Relaxed structures: P6/mmm LaZn5(0001) on Fm-3m Pb(111)

3 cells of LaZn5(0001) on 7 of Pb(111), with [01-10] along [2-31]; the film is strained by −0.9% and −0.9% in the plane and +0.9% along its normal. The learned potential PET-MAD placed the film on the substrate, for up to three pairs of terminations. DFT then relaxed up to 6 Å on each side of the interface, with the rest of the substrate held and the rest of the film rigid, and the same atoms of each slab alone.

The interface (9 La, 35 Pb and 45 Zn atoms), relaxed in r2SCAN+rVV10:
89
Lattice="-1.7545 9.1168 0 -7.0181 -6.0779 0 0 0 38.4" pbc="T T F"
Pb -7.007 -4.05 6.931
Pb -5.252 -1.01 6.931
Pb -1.743 -1.01 6.931
Pb -7.007 2.028 6.931
Pb -3.497 2.028 6.931
Pb -5.252 5.067 6.931
Pb -1.743 5.067 6.931
Pb -7.017 -6.076 9.687
Pb -5.262 -3.037 9.687
Pb -7.017 0.002 9.687
Pb -3.508 0.002 9.687
Pb -5.262 3.041 9.687
Pb -1.753 3.041 9.687
Pb -3.508 6.08 9.687
Pb -7.018 -2.026 12.611
Pb -3.509 -2.026 12.611
Pb -5.264 1.013 12.611
Pb -1.754 1.013 12.611
Pb -7.018 4.052 12.611
Pb -3.509 4.052 12.611
Pb -1.754 7.091 12.611
Pb -6.957 2.011 15.317
Pb -1.804 -0.945 15.435
Pb -1.74 4.905 15.354
Pb -7.147 -4.132 15.456
Pb -5.106 -0.978 15.451
Pb -5.211 4.978 15.485
Pb -3.517 1.99 15.797
Pb -3.286 6.087 18.067
Pb -5.525 -3.294 18.244
Pb -6.756 0.077 18.227
Pb -8.707 2.904 18.401
Pb -5.339 3.076 18.451
Pb -3.572 -0.853 19.496
Pb -1.677 3.665 19.504
Zn -6.912 -4.234 20.943
Zn -5.355 1.046 20.923
Zn -4.349 -3.582 20.962
Zn -6.162 -1.576 20.987
Zn -0.912 -0.579 21.028
Zn -7.955 0.42 20.95
Zn -4.34 3.493 21.038
Zn -3.532 6.017 21.001
Zn -2.638 1.432 21.084
Zn -5.835 -3.121 23.083
Zn -6.458 -0.052 23.085
Zn -1.141 0.933 23.121
Zn -4.126 1.976 23.117
La -7.023 2.97 23.094
La -1.745 3.96 23.147
Zn -4.678 5.021 23.112
Zn -2.355 7.007 23.11
La -3.531 -1.047 23.15
Zn -7.005 -4.126 25.199
Zn -4.391 -3.6 25.195
Zn -6.141 -1.585 25.195
Zn -0.868 -0.571 25.204
Zn -7.896 0.436 25.196
Zn -5.285 0.964 25.198
Zn -2.633 1.459 25.205
Zn -4.399 3.485 25.206
Zn -3.509 6.012 25.204
Zn -5.849 -3.103 27.308
La -3.512 -1.075 27.301
Zn -6.438 -0.066 27.308
Zn -1.175 0.947 27.308
Zn -4.095 1.962 27.308
La -7.021 2.977 27.301
La -1.757 3.99 27.301
Zn -4.684 4.999 27.308
Zn -2.34 7.027 27.308
Zn -7.021 -4.115 29.421
Zn -4.391 -3.613 29.425
Zn -6.149 -1.583 29.425
Zn -0.885 -0.57 29.425
Zn -7.9 0.439 29.425
Zn -5.267 0.95 29.421
Zn -2.637 1.452 29.425
Zn -4.394 3.482 29.425
Zn -3.512 6.015 29.421
Zn -5.85 -3.104 31.529
La -3.511 -1.075 31.535
Zn -6.434 -0.059 31.528
Zn -1.17 0.954 31.528
Zn -4.096 1.961 31.529
La -7.021 2.977 31.535
La -1.757 3.99 31.535
Zn -4.679 5.006 31.528
Zn -2.341 7.026 31.529

The strained slab of P6/mmm LaZn5(0001) alone (9 La and 45 Zn atoms), relaxed in r2SCAN+rVV10:
54
Lattice="-1.7545 9.1168 0 -7.0181 -6.0779 0 0 0 24" pbc="T T F"
Zn -7.013 -4.107 6.684
Zn -4.383 -3.6 6.653
Zn -6.135 -1.574 6.684
Zn -0.873 -0.561 6.684
Zn -7.892 0.452 6.652
Zn -5.259 0.957 6.684
Zn -2.628 1.465 6.653
Zn -4.381 3.491 6.684
Zn -3.504 6.023 6.684
La -3.506 -1.067 8.71
La -7.015 2.985 8.709
La -1.751 3.998 8.709
Zn -5.848 -3.092 8.866
Zn -6.428 -0.055 8.865
Zn -1.164 0.958 8.866
Zn -4.092 1.973 8.866
Zn -4.673 5.01 8.866
Zn -2.338 7.038 8.866
Zn -7.016 -4.106 10.957
Zn -4.383 -3.599 10.951
Zn -6.138 -1.573 10.957
Zn -0.874 -0.561 10.957
Zn -7.892 0.453 10.952
Zn -5.261 0.959 10.957
Zn -2.629 1.466 10.951
Zn -4.383 3.491 10.957
Zn -3.506 6.024 10.957
Zn -5.844 -3.094 13.066
La -3.506 -1.065 13.058
Zn -6.433 -0.056 13.066
Zn -1.169 0.957 13.066
Zn -4.089 1.971 13.066
La -7.015 2.987 13.058
La -1.752 4 13.058
Zn -4.678 5.009 13.066
Zn -2.335 7.036 13.066
Zn -7.016 -4.106 15.179
Zn -4.386 -3.603 15.183
Zn -6.143 -1.574 15.183
Zn -0.88 -0.561 15.183
Zn -7.895 0.449 15.183
Zn -5.261 0.959 15.179
Zn -2.631 1.462 15.183
Zn -4.389 3.491 15.183
Zn -3.507 6.024 15.179
Zn -5.845 -3.095 17.287
La -3.506 -1.065 17.293
Zn -6.428 -0.05 17.286
Zn -1.164 0.963 17.286
Zn -4.09 1.97 17.287
La -7.015 2.987 17.293
La -1.752 4 17.293
Zn -4.673 5.015 17.286
Zn -2.336 7.035 17.287

The interface (9 La, 35 Pb and 45 Zn atoms), relaxed in r2SCAN+rVV10:
89
Lattice="-1.7545 9.1168 0 -7.0181 -6.0779 0 0 0 38.4" pbc="T T F"
Pb -7.007 -4.05 6.803
Pb -5.252 -1.01 6.803
Pb -1.743 -1.01 6.803
Pb -7.007 2.028 6.803
Pb -3.497 2.028 6.803
Pb -5.252 5.067 6.803
Pb -1.743 5.067 6.803
Pb -7.017 -6.076 9.559
Pb -5.262 -3.037 9.559
Pb -7.017 0.002 9.559
Pb -3.508 0.002 9.559
Pb -5.262 3.041 9.559
Pb -1.753 3.041 9.559
Pb -3.508 6.08 9.559
Pb -7.018 -2.026 12.483
Pb -3.509 -2.026 12.483
Pb -5.264 1.013 12.483
Pb -1.754 1.013 12.483
Pb -7.018 4.052 12.483
Pb -3.509 4.052 12.483
Pb -1.754 7.091 12.483
Pb -3.421 2.113 15.241
Pb -5.293 -1.12 15.335
Pb -5.317 5.004 15.252
Pb -1.634 4.959 15.267
Pb -6.993 -4.174 15.357
Pb -1.569 -1.086 15.413
Pb -6.929 1.963 15.455
Pb -3.554 0.232 17.8
Pb -3.356 5.789 17.882
Pb -6.915 -0.015 18.435
Pb -4.83 -2.669 18.527
Pb -5.559 3.029 18.469
Pb -1.209 3.015 18.48
Pb -2.001 8.701 18.53
Zn -6.527 -1.595 21.014
Zn -7.13 1.484 21.035
Zn -3.584 -2.587 21.104
Zn -1.32 -0.578 21.139
La -4.218 0.477 21.119
Zn -1.902 2.46 21.142
Zn -4.752 3.53 21.133
La -2.423 5.506 21.137
La -5.971 -4.62 21.185
Zn -5.082 -2.062 23.204
Zn -2.454 -1.573 23.199
Zn -6.822 -0.051 23.176
Zn -1.563 0.962 23.211
Zn -5.964 2.478 23.194
Zn -3.321 2.992 23.227
Zn -0.682 3.503 23.191
Zn -5.096 5.014 23.208
Zn -1.565 8.037 23.209
La -5.958 -4.607 25.284
Zn -3.623 -2.577 25.303
Zn -6.53 -1.564 25.296
Zn -1.271 -0.563 25.302
La -4.196 0.462 25.276
Zn -7.13 1.464 25.297
Zn -1.86 2.479 25.308
Zn -4.787 3.5 25.304
La -2.447 5.515 25.272
Zn -5.079 -2.075 27.409
Zn -2.446 -1.569 27.409
Zn -6.831 -0.049 27.41
Zn -1.568 0.964 27.41
Zn -5.955 2.483 27.409
Zn -3.324 2.99 27.409
Zn -0.691 3.496 27.409
Zn -5.077 5.016 27.41
Zn -1.57 8.055 27.409
La -5.954 -4.606 29.544
Zn -3.618 -2.581 29.477
Zn -6.54 -1.568 29.478
Zn -1.276 -0.555 29.478
La -4.2 0.459 29.544
Zn -7.127 1.471 29.477
Zn -1.863 2.484 29.477
Zn -4.785 3.496 29.478
La -2.445 5.524 29.544
Zn -5.081 -2.072 31.673
Zn -2.451 -1.572 31.67
Zn -6.835 -0.051 31.671
Zn -1.571 0.962 31.671
Zn -5.96 2.48 31.67
Zn -3.327 2.993 31.673
Zn -0.697 3.493 31.67
Zn -5.08 5.014 31.671
Zn -1.572 8.057 31.673

The strained slab of P6/mmm LaZn5(0001) alone (9 La and 45 Zn atoms), relaxed in r2SCAN+rVV10:
54
Lattice="-1.7545 9.1168 0 -7.0181 -6.0779 0 0 0 24" pbc="T T F"
La -5.943 -4.6 6.715
Zn -3.602 -2.574 6.67
Zn -6.529 -1.56 6.67
Zn -1.266 -0.547 6.67
La -4.188 0.465 6.715
Zn -7.111 1.478 6.67
Zn -1.847 2.491 6.67
Zn -4.775 3.505 6.67
La -2.433 5.53 6.715
Zn -5.065 -2.067 8.824
Zn -2.433 -1.56 8.813
Zn -6.82 -0.041 8.812
Zn -1.556 0.972 8.812
Zn -5.942 2.491 8.813
Zn -3.31 2.998 8.824
Zn -0.679 3.504 8.813
Zn -5.065 5.024 8.812
Zn -1.556 8.063 8.824
La -5.942 -4.6 10.904
Zn -3.616 -2.569 10.922
Zn -6.514 -1.565 10.922
Zn -1.25 -0.552 10.922
La -4.188 0.465 10.904
Zn -7.125 1.483 10.922
Zn -1.861 2.496 10.922
Zn -4.76 3.5 10.922
La -2.433 5.53 10.904
Zn -5.066 -2.067 13.031
Zn -2.433 -1.561 13.03
Zn -6.818 -0.041 13.032
Zn -1.555 0.972 13.032
Zn -5.942 2.491 13.03
Zn -3.311 2.997 13.031
Zn -0.678 3.504 13.03
Zn -5.064 5.024 13.032
Zn -1.557 8.062 13.031
Zn -3.605 -2.573 15.099
Zn -6.527 -1.561 15.099
Zn -1.263 -0.548 15.099
Zn -7.114 1.478 15.099
Zn -1.851 2.491 15.099
Zn -4.772 3.504 15.099
La -5.941 -4.598 15.165
La -4.187 0.467 15.165
La -2.432 5.532 15.165
Zn -5.069 -2.065 17.294
Zn -2.439 -1.565 17.291
Zn -6.822 -0.044 17.292
Zn -1.558 0.969 17.292
Zn -5.948 2.487 17.291
Zn -3.314 3 17.294
Zn -0.684 3.5 17.291
Zn -5.067 5.021 17.292
Zn -1.559 8.065 17.294
